Relaxed structures from a DFT study of an adlayer of atomic P on Si-terminated MnP-type RhSi(011) (axes b < a < c)

They can include metastable forms and reference structures, such as a clean host or a free molecule. Learned potentials proposed many of the starting structures, and made any amorphous part.

A slab (P20Rh48Si48), relaxed in rev-vdW-DF2 with the first 48 atoms held:
116
Lattice="13.2151 0 0 -5.5688 11.9845 0 0 0 22.5" pbc="T T F"
Si 12.645 1.027 6
Si 5.431 1.414 6
Si 7.949 4.023 6
Si 0.735 4.41 6
Si 3.253 7.019 6
Si 9.255 7.406 6
Si -1.443 10.016 6
Si 4.559 10.403 6
Rh 10.353 0.718 6.726
Rh 1.421 2.201 6.726
Rh 5.657 3.714 6.726
Rh 9.94 5.197 6.726
Rh 0.961 6.71 6.726
Rh 5.244 8.194 6.726
Rh -3.735 9.707 6.726
Rh 0.548 11.19 6.726
Rh 3.475 0.243 6.992
Rh 7.711 1.756 6.992
Rh -1.221 3.239 6.992
Rh 3.015 4.752 6.992
Rh 7.298 6.235 6.992
Rh -1.681 7.748 6.992
Rh 2.602 9.231 6.992
Rh 6.838 10.744 6.992
Si 3.701 2.543 7.718
Si 9.702 2.93 7.718
Si -0.995 5.539 7.718
Si 5.006 5.926 7.718
Si 7.524 8.535 7.718
Si 0.31 8.922 7.718
Si 2.828 11.531 7.718
Si -4.386 11.918 7.718
Si 0.161 2.173 8.795
Si 6.162 2.559 8.795
Si 8.68 5.169 8.795
Si 1.466 5.556 8.795
Si 3.984 8.165 8.795
Si -3.23 8.552 8.795
Si -0.712 11.161 8.795
Si 5.289 11.548 8.795
Rh 6.848 0.35 9.521
Rh 11.084 1.863 9.521
Rh 2.152 3.346 9.521
Rh 6.388 4.859 9.521
Rh -2.544 6.343 9.521
Rh 1.692 7.856 9.521
Rh 5.975 9.339 9.521
Rh -3.004 10.852 9.521
Rh 4.235 1.407 9.762
Rh 8.447 2.917 9.82
Rh -0.462 4.408 9.797
Rh 3.745 5.925 9.786
Rh 8.058 7.423 9.798
Rh -0.938 8.906 9.829
Rh 3.35 10.384 9.781
Rh 7.572 11.928 9.805
Si 9.119 0.688 10.542
Si 1.951 1.092 10.464
Si 4.375 3.744 10.472
Si 10.456 4.089 10.474
Si -0.259 6.697 10.544
Si 5.761 7.079 10.474
Si 8.208 9.73 10.507
Si 1.105 10.027 10.54
Si 5.663 0.333 11.553
Si 11.579 0.742 11.636
Si 0.973 3.369 11.626
Si 6.906 3.755 11.579
Si 9.441 6.381 11.586
Si 2.245 6.762 11.627
Si 4.77 9.363 11.592
Si -2.491 9.721 11.587
Rh 3.368 0.039 12.286
Rh -1.357 3.07 12.273
Rh 7.138 6.054 12.264
Rh 7.608 1.584 12.435
Rh 4.937 2.479 12.402
Rh -1.797 7.519 12.417
Rh 2.484 9.12 12.444
Rh 6.707 10.54 12.428
Rh 0.654 1.051 12.477
Rh 9.164 4.083 12.526
Rh 2.895 4.513 12.464
Rh 4.455 7.032 12.501
Rh 8.78 8.546 12.521
Rh 0.278 5.611 12.641
Rh -0.211 10.04 12.59
Rh 4.077 11.592 12.616
Si -2.038 5.269 13.191
Si 6.477 8.225 13.25
Si 9.857 1.913 13.332
Si 2.736 2.179 13.29
Si 5.187 4.841 13.294
Si 0.618 7.881 13.297
Si -4.217 10.905 13.26
Si 1.667 11.389 13.515
P 6.248 2.105 14.281
P -1.366 11.214 14.319
P -0.877 2.906 14.542
P 7.754 5.346 14.451
P 3.65 7.967 14.581
P 5.561 10.815 14.603
P 3.319 10.223 14.697
P 2.136 4.511 14.754
P -1.983 7.619 14.844
P 0.464 1.238 14.924
P -3.893 8.669 14.879
P 9.813 4.612 15
P 0.014 4.896 15.076
P -0.338 9.047 15.054
P 6.133 4.107 15.332
P 5.718 8.629 15.324
P 5.969 0.217 15.403
P -3.331 10.732 15.418
P 2.306 2.388 15.518
P 10.398 2.435 15.523

A slab (P20Rh48Si48), relaxed in rev-vdW-DF2 with the first 48 atoms held:
116
Lattice="13.2151 0 0 -5.5688 11.9845 0 0 0 22.5" pbc="T T F"
Si 12.645 1.027 6
Si 5.431 1.414 6
Si 7.949 4.023 6
Si 0.735 4.41 6
Si 3.253 7.019 6
Si 9.255 7.406 6
Si -1.443 10.016 6
Si 4.559 10.403 6
Rh 10.353 0.718 6.726
Rh 1.421 2.201 6.726
Rh 5.657 3.714 6.726
Rh 9.94 5.197 6.726
Rh 0.961 6.71 6.726
Rh 5.244 8.194 6.726
Rh -3.735 9.707 6.726
Rh 0.548 11.19 6.726
Rh 3.475 0.243 6.992
Rh 7.711 1.756 6.992
Rh -1.221 3.239 6.992
Rh 3.015 4.752 6.992
Rh 7.298 6.235 6.992
Rh -1.681 7.748 6.992
Rh 2.602 9.231 6.992
Rh 6.838 10.744 6.992
Si 3.701 2.543 7.718
Si 9.702 2.93 7.718
Si -0.995 5.539 7.718
Si 5.006 5.926 7.718
Si 7.524 8.535 7.718
Si 0.31 8.922 7.718
Si 2.828 11.531 7.718
Si -4.386 11.918 7.718
Si 0.161 2.173 8.795
Si 6.162 2.559 8.795
Si 8.68 5.169 8.795
Si 1.466 5.556 8.795
Si 3.984 8.165 8.795
Si -3.23 8.552 8.795
Si -0.712 11.161 8.795
Si 5.289 11.548 8.795
Rh 6.848 0.35 9.521
Rh 11.084 1.863 9.521
Rh 2.152 3.346 9.521
Rh 6.388 4.859 9.521
Rh -2.544 6.343 9.521
Rh 1.692 7.856 9.521
Rh 5.975 9.339 9.521
Rh -3.004 10.852 9.521
Rh 4.234 1.413 9.768
Rh 8.434 2.905 9.764
Rh -0.451 4.41 9.801
Rh 3.751 5.934 9.803
Rh 8.057 7.423 9.833
Rh -0.937 8.905 9.826
Rh 3.352 10.385 9.785
Rh 7.571 11.938 9.813
Si 10.487 4.079 10.413
Si 1.949 1.1 10.471
Si 4.355 3.751 10.485
Si 5.765 7.078 10.511
Si 8.196 9.743 10.519
Si 1.107 10.029 10.539
Si 9.121 0.689 10.557
Si -0.262 6.702 10.551
Si 5.657 0.336 11.548
Si 0.975 3.393 11.646
Si 6.846 3.767 11.552
Si 9.451 6.381 11.587
Si 2.246 6.766 11.643
Si 4.774 9.386 11.603
Si -2.485 9.726 11.589
Si 11.573 0.777 11.664
Rh 3.367 0.048 12.291
Rh -1.366 3.104 12.307
Rh 9.067 4.007 12.319
Rh 7.582 1.574 12.425
Rh 4.927 2.489 12.413
Rh 7.194 6.11 12.374
Rh -1.81 7.515 12.415
Rh 6.708 10.561 12.439
Rh 0.648 1.07 12.484
Rh 2.901 4.532 12.503
Rh 4.462 7.045 12.523
Rh 8.793 8.565 12.53
Rh 2.491 9.136 12.454
Rh 0.255 5.611 12.649
Rh -0.213 10.041 12.589
Rh 4.087 11.637 12.662
Si 2.725 2.191 13.302
Si 5.228 4.861 13.304
Si -2.137 5.238 13.252
Si 0.61 7.884 13.29
Si 6.485 8.25 13.271
Si -4.215 10.921 13.266
Si 9.828 2 13.374
Si 1.667 11.393 13.508
P 8.079 4.931 14.238
P 6.24 2.095 14.283
P -1.351 11.23 14.322
P -0.871 2.979 14.579
P 3.652 8.002 14.591
P 5.563 10.867 14.618
P 3.312 10.254 14.723
P 2.194 4.506 14.801
P -1.951 7.671 14.818
P 0.437 1.275 14.925
P -3.865 8.712 14.884
P 0.076 4.948 15.069
P -0.302 9.082 15.058
P 6.287 4.116 15.28
P 5.712 8.68 15.332
P 5.981 0.205 15.411
P 10.05 4.939 15.402
P -3.318 10.769 15.427
P 2.304 2.373 15.536
P 10.386 2.677 15.586

A slab (P20Rh48Si48), relaxed in rev-vdW-DF2 with the first 48 atoms held:
116
Lattice="13.2151 0 0 -5.5688 11.9845 0 0 0 22.5" pbc="T T F"
Si 12.645 1.027 6
Si 5.431 1.414 6
Si 7.949 4.023 6
Si 0.735 4.41 6
Si 3.253 7.019 6
Si 9.255 7.406 6
Si -1.443 10.016 6
Si 4.559 10.403 6
Rh 10.353 0.718 6.726
Rh 1.421 2.201 6.726
Rh 5.657 3.714 6.726
Rh 9.94 5.197 6.726
Rh 0.961 6.71 6.726
Rh 5.244 8.194 6.726
Rh -3.735 9.707 6.726
Rh 0.548 11.19 6.726
Rh 3.475 0.243 6.992
Rh 7.711 1.756 6.992
Rh -1.221 3.239 6.992
Rh 3.015 4.752 6.992
Rh 7.298 6.235 6.992
Rh -1.681 7.748 6.992
Rh 2.602 9.231 6.992
Rh 6.838 10.744 6.992
Si 3.701 2.543 7.718
Si 9.702 2.93 7.718
Si -0.995 5.539 7.718
Si 5.006 5.926 7.718
Si 7.524 8.535 7.718
Si 0.31 8.922 7.718
Si 2.828 11.531 7.718
Si -4.386 11.918 7.718
Si 0.161 2.173 8.795
Si 6.162 2.559 8.795
Si 8.68 5.169 8.795
Si 1.466 5.556 8.795
Si 3.984 8.165 8.795
Si -3.23 8.552 8.795
Si -0.712 11.161 8.795
Si 5.289 11.548 8.795
Rh 6.848 0.35 9.521
Rh 11.084 1.863 9.521
Rh 2.152 3.346 9.521
Rh 6.388 4.859 9.521
Rh -2.544 6.343 9.521
Rh 1.692 7.856 9.521
Rh 5.975 9.339 9.521
Rh -3.004 10.852 9.521
Rh 4.256 1.438 9.768
Rh 8.43 2.902 9.782
Rh -0.46 4.407 9.773
Rh 3.744 5.927 9.793
Rh 8.07 7.431 9.809
Rh -0.95 8.902 9.795
Rh 3.372 10.403 9.832
Rh 7.577 11.919 9.823
Si 10.455 4.077 10.416
Si 5.781 7.081 10.445
Si 9.08 0.724 10.539
Si 1.948 1.092 10.482
Si 4.385 3.744 10.488
Si 8.206 9.731 10.54
Si 1.103 10.045 10.466
Si -0.259 6.688 10.551
Si 5.652 0.335 11.631
Si 11.588 0.734 11.615
Si 0.984 3.402 11.607
Si 6.878 3.729 11.583
Si 9.46 6.367 11.576
Si 4.783 9.391 11.646
Si -2.497 9.741 11.609
Si 2.168 6.739 11.651
Rh 3.312 0.122 12.177
Rh -1.372 3.054 12.213
Rh 7.215 6.109 12.304
Rh 9.093 3.99 12.404
Rh 2.929 4.538 12.432
Rh 4.439 7.042 12.414
Rh -1.811 7.493 12.384
Rh -0.27 9.991 12.417
Rh 7.561 1.498 12.529
Rh 4.964 2.543 12.462
Rh 2.481 9.031 12.496
Rh 6.765 10.568 12.479
Rh 0.664 1.142 12.578
Rh 8.789 8.563 12.559
Rh 4.088 11.54 12.568
Rh 0.24 5.524 12.664
Si 5.229 4.981 13.238
Si -2.091 5.148 13.221
Si 9.884 1.948 13.29
Si 2.739 2.183 13.308
Si 6.471 8.197 13.277
Si -4.085 10.976 13.268
Si 1.773 11.13 13.35
Si 0.469 7.857 13.4
P 8.131 5.081 14.234
P -0.492 2.296 14.275
P 3.612 8.037 14.372
P -2.294 7.534 14.645
P -0.875 10.28 14.636
P 7.01 1.381 14.846
P 5.244 2.7 14.794
P 2.403 4.539 14.757
P 0.215 4.374 14.932
P 6.468 10.574 14.867
P 4.607 11.701 14.942
P -4.018 8.808 15.007
P 10.222 5.497 15.327
P 5.609 8.561 15.342
P 10.773 1.811 15.398
P 6.083 4.709 15.363
P -3.013 10.745 15.365
P 3.111 2.497 15.582
P -0.4 8.27 15.616
P 0.931 11.336 15.564

A slab (P22Rh48Si48), relaxed in rev-vdW-DF2 with the first 48 atoms held:
118
Lattice="13.2151 0 0 -5.5688 11.9845 0 0 0 22.5" pbc="T T F"
Si 12.645 1.027 6
Si 5.431 1.414 6
Si 7.949 4.023 6
Si 0.735 4.41 6
Si 3.253 7.019 6
Si 9.255 7.406 6
Si -1.443 10.016 6
Si 4.559 10.403 6
Rh 10.353 0.718 6.726
Rh 1.421 2.201 6.726
Rh 5.657 3.714 6.726
Rh 9.94 5.197 6.726
Rh 0.961 6.71 6.726
Rh 5.244 8.194 6.726
Rh -3.735 9.707 6.726
Rh 0.548 11.19 6.726
Rh 3.475 0.243 6.992
Rh 7.711 1.756 6.992
Rh -1.221 3.239 6.992
Rh 3.015 4.752 6.992
Rh 7.298 6.235 6.992
Rh -1.681 7.748 6.992
Rh 2.602 9.231 6.992
Rh 6.838 10.744 6.992
Si 3.701 2.543 7.718
Si 9.702 2.93 7.718
Si -0.995 5.539 7.718
Si 5.006 5.926 7.718
Si 7.524 8.535 7.718
Si 0.31 8.922 7.718
Si 2.828 11.531 7.718
Si -4.386 11.918 7.718
Si 0.161 2.173 8.795
Si 6.162 2.559 8.795
Si 8.68 5.169 8.795
Si 1.466 5.556 8.795
Si 3.984 8.165 8.795
Si -3.23 8.552 8.795
Si -0.712 11.161 8.795
Si 5.289 11.548 8.795
Rh 6.848 0.35 9.521
Rh 11.084 1.863 9.521
Rh 2.152 3.346 9.521
Rh 6.388 4.859 9.521
Rh -2.544 6.343 9.521
Rh 1.692 7.856 9.521
Rh 5.975 9.339 9.521
Rh -3.004 10.852 9.521
Rh 4.236 1.398 9.808
Rh 8.439 2.914 9.835
Rh -0.472 4.403 9.792
Rh 3.732 5.91 9.764
Rh 8.061 7.412 9.777
Rh -0.942 8.911 9.821
Rh 3.369 10.408 9.814
Rh 7.578 11.913 9.779
Si 5.762 7.082 10.41
Si 9.104 0.714 10.524
Si 1.952 1.068 10.495
Si 4.386 3.728 10.466
Si 10.443 4.088 10.473
Si 8.254 9.711 10.454
Si 1.108 10.051 10.461
Si -0.28 6.689 10.558
Si 5.646 0.309 11.637
Si 11.629 0.767 11.55
Si 0.935 3.349 11.608
Si 6.871 3.688 11.603
Si 9.434 6.346 11.582
Si 2.155 6.714 11.62
Si 4.745 9.328 11.594
Si -2.461 9.715 11.63
Rh 7.097 6.039 12.178
Rh -1.392 3.057 12.26
Rh 6.738 10.499 12.31
Rh 4.925 2.499 12.441
Rh 2.878 4.5 12.403
Rh 4.399 6.993 12.382
Rh -1.788 7.489 12.431
Rh 2.511 9.036 12.426
Rh -2.235 11.979 12.419
Rh 0.655 1.035 12.525
Rh 7.59 1.479 12.487
Rh 9.1 4.066 12.531
Rh 8.768 8.5 12.485
Rh -0.185 10.002 12.451
Rh 4.205 11.572 12.574
Rh 0.242 5.538 12.659
Si 5.145 4.925 13.232
Si -2.075 5.234 13.234
Si 6.435 8.208 13.212
Si 9.853 1.923 13.31
Si 2.653 2.207 13.278
Si -4.234 10.818 13.274
Si 1.95 11.144 13.335
Si 0.521 7.864 13.389
P 5.926 11.326 14.338
P 7.679 5.345 14.371
P 3.479 7.9 14.352
P -0.972 2.73 14.514
P 2.385 4.577 14.737
P -0.304 10.28 14.75
P 7.077 1.467 14.829
P 5.123 2.558 14.765
P -1.928 7.391 14.848
P -3.823 8.434 14.778
P -1.997 11.672 14.772
P -0.059 0.802 14.877
P 0.21 4.646 15.029
P 9.731 4.551 14.998
P 5.484 8.266 15.271
P 5.848 4.581 15.414
P 10.277 2.417 15.534
P -3.773 10.517 15.53
P 2.938 2.49 15.56
P 1.445 11.353 15.592
P -0.035 8.284 15.672
P 5.82 10.224 16.141

A slab (P22Rh48Si48), relaxed in rev-vdW-DF2 with the first 48 atoms held:
118
Lattice="13.2151 0 0 -5.5688 11.9845 0 0 0 22.5" pbc="T T F"
Si 12.645 1.027 6
Si 5.431 1.414 6
Si 7.949 4.023 6
Si 0.735 4.41 6
Si 3.253 7.019 6
Si 9.255 7.406 6
Si -1.443 10.016 6
Si 4.559 10.403 6
Rh 10.353 0.718 6.726
Rh 1.421 2.201 6.726
Rh 5.657 3.714 6.726
Rh 9.94 5.197 6.726
Rh 0.961 6.71 6.726
Rh 5.244 8.194 6.726
Rh -3.735 9.707 6.726
Rh 0.548 11.19 6.726
Rh 3.475 0.243 6.992
Rh 7.711 1.756 6.992
Rh -1.221 3.239 6.992
Rh 3.015 4.752 6.992
Rh 7.298 6.235 6.992
Rh -1.681 7.748 6.992
Rh 2.602 9.231 6.992
Rh 6.838 10.744 6.992
Si 3.701 2.543 7.718
Si 9.702 2.93 7.718
Si -0.995 5.539 7.718
Si 5.006 5.926 7.718
Si 7.524 8.535 7.718
Si 0.31 8.922 7.718
Si 2.828 11.531 7.718
Si -4.386 11.918 7.718
Si 0.161 2.173 8.795
Si 6.162 2.559 8.795
Si 8.68 5.169 8.795
Si 1.466 5.556 8.795
Si 3.984 8.165 8.795
Si -3.23 8.552 8.795
Si -0.712 11.161 8.795
Si 5.289 11.548 8.795
Rh 6.848 0.35 9.521
Rh 11.084 1.863 9.521
Rh 2.152 3.346 9.521
Rh 6.388 4.859 9.521
Rh -2.544 6.343 9.521
Rh 1.692 7.856 9.521
Rh 5.975 9.339 9.521
Rh -3.004 10.852 9.521
Rh 4.234 1.411 9.811
Rh 8.446 2.947 9.8
Rh -0.455 4.405 9.812
Rh 3.746 5.906 9.771
Rh 8.06 7.407 9.835
Rh -0.951 8.919 9.83
Rh 3.366 10.393 9.753
Rh 7.561 11.893 9.816
Si 9.099 0.73 10.441
Si 1.081 10.068 10.449
Si 1.951 1.058 10.483
Si 4.412 3.719 10.5
Si 10.484 4.082 10.453
Si -0.316 6.722 10.514
Si 5.791 7.053 10.471
Si 8.221 9.71 10.537
Si 5.6 0.315 11.623
Si 11.59 0.758 11.56
Si 0.933 3.325 11.611
Si 2.194 6.689 11.565
Si 4.83 9.377 11.573
Si -2.502 9.687 11.641
Si 6.872 3.77 11.652
Si 9.449 6.369 11.658
Rh 2.527 9.042 12.234
Rh 7.572 1.506 12.338
Rh 3.312 0.001 12.356
Rh -1.361 3.007 12.391
Rh 9.159 4.041 12.43
Rh 2.893 4.492 12.391
Rh 4.424 6.992 12.418
Rh 0.618 1.02 12.492
Rh 4.935 2.514 12.518
Rh 0.275 5.516 12.501
Rh 7.128 6.042 12.466
Rh -1.793 7.502 12.483
Rh -0.198 10.012 12.476
Rh 4.069 11.56 12.465
Rh 8.725 8.527 12.569
Rh 6.715 10.618 12.577
Si 2.643 2.171 13.235
Si 1.87 11.135 13.229
Si 9.825 1.88 13.28
Si 5.12 4.891 13.306
Si -1.969 5.164 13.264
Si 0.553 7.895 13.255
Si 6.383 8.268 13.322
Si -4.16 10.82 13.339
P 3.426 8.05 14.212
P -0.511 2.127 14.416
P 5.13 10.946 14.435
P 7.237 1.564 14.626
P 9.016 4.305 14.74
P -1.887 11.746 14.714
P 2.445 4.363 14.768
P 7.333 5.7 14.823
P 5.259 2.473 14.934
P 0.701 5.638 14.903
P -2.146 7.428 14.852
P -0.245 10.344 14.89
P 7.055 11.911 14.863
P 9.107 8.381 14.957
P 1.686 2.385 15.301
P 5.246 8.807 15.3
P 1.495 7.669 15.362
P -2.341 5.269 15.539
P -3.561 10.509 15.546
P 1.612 11.479 15.485
P 9.188 2.22 15.585
P 5.505 4.636 15.556

A slab (P22Rh48Si48), relaxed in rev-vdW-DF2 with the first 48 atoms held:
118
Lattice="13.2151 0 0 -5.5688 11.9845 0 0 0 22.5" pbc="T T F"
Si 12.645 1.027 6
Si 5.431 1.414 6
Si 7.949 4.023 6
Si 0.735 4.41 6
Si 3.253 7.019 6
Si 9.255 7.406 6
Si -1.443 10.016 6
Si 4.559 10.403 6
Rh 10.353 0.718 6.726
Rh 1.421 2.201 6.726
Rh 5.657 3.714 6.726
Rh 9.94 5.197 6.726
Rh 0.961 6.71 6.726
Rh 5.244 8.194 6.726
Rh -3.735 9.707 6.726
Rh 0.548 11.19 6.726
Rh 3.475 0.243 6.992
Rh 7.711 1.756 6.992
Rh -1.221 3.239 6.992
Rh 3.015 4.752 6.992
Rh 7.298 6.235 6.992
Rh -1.681 7.748 6.992
Rh 2.602 9.231 6.992
Rh 6.838 10.744 6.992
Si 3.701 2.543 7.718
Si 9.702 2.93 7.718
Si -0.995 5.539 7.718
Si 5.006 5.926 7.718
Si 7.524 8.535 7.718
Si 0.31 8.922 7.718
Si 2.828 11.531 7.718
Si -4.386 11.918 7.718
Si 0.161 2.173 8.795
Si 6.162 2.559 8.795
Si 8.68 5.169 8.795
Si 1.466 5.556 8.795
Si 3.984 8.165 8.795
Si -3.23 8.552 8.795
Si -0.712 11.161 8.795
Si 5.289 11.548 8.795
Rh 6.848 0.35 9.521
Rh 11.084 1.863 9.521
Rh 2.152 3.346 9.521
Rh 6.388 4.859 9.521
Rh -2.544 6.343 9.521
Rh 1.692 7.856 9.521
Rh 5.975 9.339 9.521
Rh -3.004 10.852 9.521
Rh 4.233 1.404 9.837
Rh 8.443 2.925 9.79
Rh -0.466 4.402 9.815
Rh 3.742 5.904 9.789
Rh 8.054 7.411 9.806
Rh -0.954 8.916 9.819
Rh 3.365 10.391 9.771
Rh 7.579 11.932 9.809
Si 9.127 0.723 10.444
Si 8.22 9.732 10.45
Si 1.09 10.062 10.429
Si 1.962 1.077 10.499
Si 4.385 3.72 10.507
Si 10.474 4.058 10.475
Si -0.294 6.706 10.526
Si 5.761 7.071 10.461
Si 5.594 0.318 11.636
Si 11.628 0.758 11.607
Si 0.942 3.354 11.625
Si 6.864 3.699 11.589
Si 9.421 6.346 11.561
Si 2.184 6.677 11.59
Si 4.758 9.307 11.568
Si -2.493 9.736 11.633
Rh 7.608 1.468 12.302
Rh 7.121 5.991 12.258
Rh 2.459 8.981 12.273
Rh -1.37 3.051 12.394
Rh 9.13 4.019 12.442
Rh -1.804 7.502 12.433
Rh 8.762 8.504 12.446
Rh -0.213 10.006 12.433
Rh 6.709 10.485 12.361
Rh 3.306 0.002 12.458
Rh 0.641 1.063 12.497
Rh 4.955 2.52 12.52
Rh 2.881 4.527 12.45
Rh 4.475 7.044 12.496
Rh 4.118 11.496 12.452
Rh 0.224 5.541 12.578
Si 9.874 1.841 13.234
Si -2.141 5.226 13.169
Si 1.932 11.097 13.224
Si 2.684 2.227 13.302
Si 5.131 4.914 13.289
Si 0.512 7.868 13.348
Si -4.336 10.87 13.283
Si 6.353 8.297 13.524
P 3.246 7.954 14.292
P 7.678 5.48 14.436
P 5.468 10.967 14.354
P 7.34 1.54 14.61
P -3.763 8.475 14.645
P -0.324 10.312 14.743
P -0.952 3.16 14.752
P 2.338 4.582 14.796
P -2.073 11.662 14.813
P 0.42 1.478 14.866
P 5.419 2.545 14.908
P -1.936 7.27 14.852
P 0.224 5.063 14.996
P 9.607 4.506 15.056
P 4.818 9.106 15.328
P 9.392 2.221 15.476
P 5.841 4.665 15.492
P 7.622 7.495 15.496
P -3.87 10.517 15.544
P 1.545 11.388 15.48
P 2.303 2.47 15.56
P -0.032 8.26 15.639

A slab (P22Rh48Si48), relaxed in rev-vdW-DF2 with the first 48 atoms held:
118
Lattice="13.2151 0 0 -5.5688 11.9845 0 0 0 22.5" pbc="T T F"
Si 12.645 1.027 6
Si 5.431 1.414 6
Si 7.949 4.023 6
Si 0.735 4.41 6
Si 3.253 7.019 6
Si 9.255 7.406 6
Si -1.443 10.016 6
Si 4.559 10.403 6
Rh 10.353 0.718 6.726
Rh 1.421 2.201 6.726
Rh 5.657 3.714 6.726
Rh 9.94 5.197 6.726
Rh 0.961 6.71 6.726
Rh 5.244 8.194 6.726
Rh -3.735 9.707 6.726
Rh 0.548 11.19 6.726
Rh 3.475 0.243 6.992
Rh 7.711 1.756 6.992
Rh -1.221 3.239 6.992
Rh 3.015 4.752 6.992
Rh 7.298 6.235 6.992
Rh -1.681 7.748 6.992
Rh 2.602 9.231 6.992
Rh 6.838 10.744 6.992
Si 3.701 2.543 7.718
Si 9.702 2.93 7.718
Si -0.995 5.539 7.718
Si 5.006 5.926 7.718
Si 7.524 8.535 7.718
Si 0.31 8.922 7.718
Si 2.828 11.531 7.718
Si -4.386 11.918 7.718
Si 0.161 2.173 8.795
Si 6.162 2.559 8.795
Si 8.68 5.169 8.795
Si 1.466 5.556 8.795
Si 3.984 8.165 8.795
Si -3.23 8.552 8.795
Si -0.712 11.161 8.795
Si 5.289 11.548 8.795
Rh 6.848 0.35 9.521
Rh 11.084 1.863 9.521
Rh 2.152 3.346 9.521
Rh 6.388 4.859 9.521
Rh -2.544 6.343 9.521
Rh 1.692 7.856 9.521
Rh 5.975 9.339 9.521
Rh -3.004 10.852 9.521
Rh 4.222 1.406 9.827
Rh 8.441 2.94 9.796
Rh -0.457 4.397 9.773
Rh 3.749 5.916 9.785
Rh 8.052 7.4 9.822
Rh -0.943 8.932 9.834
Rh 3.356 10.386 9.786
Rh 7.578 11.908 9.775
Si 10.487 4.07 10.421
Si 9.103 0.723 10.462
Si 1.928 1.054 10.543
Si 4.399 3.722 10.503
Si -0.282 6.718 10.474
Si 5.78 7.048 10.483
Si 8.27 9.705 10.473
Si 1.09 10.063 10.475
Si 11.612 0.756 11.541
Si 5.596 0.34 11.634
Si 0.949 3.328 11.601
Si 6.849 3.768 11.646
Si 9.406 6.352 11.618
Si 2.201 6.734 11.602
Si 4.752 9.336 11.561
Si -2.491 9.729 11.651
Rh 6.722 10.528 12.24
Rh -1.37 2.994 12.333
Rh 3.303 0.033 12.42
Rh 7.582 1.516 12.352
Rh 9.132 4.036 12.391
Rh 2.884 4.547 12.406
Rh 7.111 6.051 12.446
Rh -1.794 7.475 12.375
Rh 2.509 9.052 12.399
Rh 4.927 2.537 12.53
Rh 0.243 5.505 12.458
Rh 4.432 7.053 12.468
Rh 8.76 8.516 12.548
Rh -0.206 10.042 12.486
Rh 4.119 11.57 12.504
Rh 0.596 1.016 12.623
Si -1.996 5.123 13.153
Si 0.502 7.87 13.246
Si 9.842 1.896 13.284
Si 2.64 2.245 13.272
Si 5.101 4.912 13.316
Si 6.433 8.296 13.283
Si -4.219 10.819 13.341
Si 1.905 11.173 13.287
P 5.578 11.033 14.249
P -0.429 2.436 14.446
P 3.587 8.151 14.38
P 7.242 1.635 14.634
P 8.954 4.393 14.687
P -2.016 7.311 14.7
P 2.417 4.707 14.773
P 7.253 5.75 14.83
P -1.978 11.834 14.784
P 5.253 2.51 14.95
P 0.331 5.375 14.874
P 9.284 8.369 14.889
P -0.281 10.476 14.857
P 12.835 0.325 15.02
P 1.786 2.657 15.335
P 5.517 9.011 15.273
P -2.268 5.166 15.464
P 0.159 7.532 15.506
P 1.572 11.566 15.526
P 9.191 2.327 15.58
P 5.446 4.661 15.582
P -3.6 10.465 15.558
